Relaxed surfaces of FeCo7 (P-6m2)

Miller indices refer to the conventional cell with roughly a = 5.0 Å, c = 4.0 Å. A slab's termination, or an adsorbate's site, needn't be the most stable one. Unless it was free, the lattice is the bulk crystal's, which may come from another functional.

A (0001) slab with Co4 beyond the crystal's formula (25 Co and 3 Fe atoms, net moment 53.2 μB), relaxed in r2SCAN:
28
Lattice="4.9445 0 0 -2.4722 4.282 0 0 0 26.4028" pbc="T T F"
Co 1.246 0.719 7.079
Co 3.699 0.719 7.079
Co 2.472 2.844 7.079
Co 0 2.855 7.197
Fe 0 0 9.014
Co 2.472 0.004 9.127
Co 1.24 2.139 9.127
Co 3.705 2.139 9.127
Co 1.235 0.713 11.141
Co 3.709 0.713 11.141
Co 2.472 2.855 11.141
Co 0 2.855 11.181
Fe 0 0 13.201
Co 2.472 0 13.201
Co -1.236 2.141 13.201
Co 1.236 2.141 13.201
Co 0 2.855 15.222
Co 1.235 0.713 15.262
Co 3.709 0.713 15.262
Co 2.472 2.855 15.262
Co 2.472 0.004 17.276
Co 1.24 2.139 17.276
Co 3.705 2.139 17.276
Fe 0 0 17.389
Co 0 2.855 19.206
Co 1.246 0.719 19.324
Co 3.699 0.719 19.324
Co 2.472 2.844 19.324

A (0001) slab with Co8 beyond the crystal's formula (50 Co and 6 Fe atoms, net moment 106.3 μB), relaxed in r2SCAN:
56
Lattice="4.9445 0 0 0 8.564 0 0 0 26.4028" pbc="T T F"
Fe 2.472 4.283 6.863
Co 1.233 2.136 7.146
Co 3.711 2.136 7.146
Co 0 8.558 7.146
Co 2.472 8.554 7.136
Co 0 4.281 7.17
Co 1.235 6.424 7.153
Co 3.71 6.424 7.153
Co 1.245 0.721 9.066
Co 3.699 0.721 9.066
Co 2.472 2.873 9.066
Co 1.252 4.988 9.081
Co 3.692 4.988 9.081
Co 0 7.122 9.077
Co 2.472 7.155 9.131
Co 0 2.841 9.159
Fe 0 0.003 11.115
Co 0 4.286 11.141
Co 2.472 0 11.185
Co 1.236 2.141 11.163
Co 3.708 2.141 11.163
Fe 2.472 4.278 11.204
Co 1.236 6.424 11.166
Co 3.708 6.424 11.166
Co 1.24 0.715 13.201
Co 3.705 0.715 13.201
Co 2.472 2.822 13.201
Co 0 2.871 13.201
Co 1.215 5.013 13.201
Co 3.729 5.013 13.201
Co 0 7.14 13.201
Co 2.472 7.127 13.201
Co 2.472 0 15.218
Co 1.236 2.141 15.24
Co 3.708 2.141 15.24
Fe 2.472 4.278 15.199
Co 1.236 6.424 15.237
Co 3.708 6.424 15.237
Fe 0 0.003 15.287
Co 0 4.286 15.262
Co 0 2.841 17.243
Co 1.245 0.721 17.337
Co 3.699 0.721 17.337
Co 2.472 2.873 17.337
Co 1.252 4.988 17.322
Co 3.692 4.988 17.322
Co 0 7.122 17.325
Co 2.472 7.155 17.271
Co 0 4.281 19.233
Co 1.235 6.424 19.25
Co 3.71 6.424 19.25
Co 1.233 2.136 19.257
Co 3.711 2.136 19.257
Co 0 8.558 19.257
Co 2.472 8.554 19.267
Fe 2.472 4.283 19.54

A (0001) slab with Co12 beyond the crystal's formula (26 Co and 2 Fe atoms, net moment 52.3 μB), relaxed in r2SCAN:
28
Lattice="4.9445 0 0 -2.4722 4.282 0 0 0 26.4028" pbc="T T F"
Co 0 0 7.134
Co -1.233 2.143 7.149
Co 1.233 2.143 7.149
Co 0 4.278 7.149
Co 1.241 0.717 9.063
Co 3.703 0.717 9.063
Co 2.472 2.849 9.063
Co 0 2.855 9.111
Fe 0 0 11.144
Co 2.472 0 11.171
Co -1.236 2.141 11.171
Co 1.236 2.141 11.171
Co 1.249 0.721 13.201
Co 3.695 0.721 13.201
Co 2.472 2.84 13.201
Co 0 2.855 13.201
Co 2.472 0 15.232
Co -1.236 2.141 15.232
Co 1.236 2.141 15.232
Fe 0 0 15.259
Co 1.241 0.717 17.339
Co 3.703 0.717 17.339
Co 2.472 2.849 17.339
Co 0 2.855 17.292
Co 0 0 19.269
Co -1.233 2.143 19.254
Co 1.233 2.143 19.254
Co 0 4.278 19.254

A (0001) slab with Co3Fe beyond the crystal's formula (24 Co and 4 Fe atoms, net moment 55 μB), relaxed in r2SCAN:
28
Lattice="4.9445 0 0 -2.4722 4.282 0 0 0 26.4028" pbc="T T F"
Fe 0 0 6.87
Co 2.472 0 7.119
Co -1.236 2.141 7.119
Co 1.236 2.141 7.119
Co 1.237 0.714 9.055
Co 3.707 0.714 9.055
Co 2.472 2.854 9.055
Co 0 2.855 9.229
Fe 0 0 11.064
Co 2.472 0.005 11.167
Co 1.24 2.139 11.167
Co 3.704 2.139 11.167
Co 1.229 0.709 13.201
Co 3.716 0.709 13.201
Co 0 2.855 13.201
Co 2.472 2.863 13.201
Co 2.472 0.005 15.236
Co 1.24 2.139 15.236
Co 3.704 2.139 15.236
Fe 0 0 15.339
Co 0 2.855 17.174
Co 1.237 0.714 17.348
Co 3.707 0.714 17.348
Co 2.472 2.854 17.348
Co 2.472 0 19.284
Co -1.236 2.141 19.284
Co 1.236 2.141 19.284
Fe 0 0 19.533
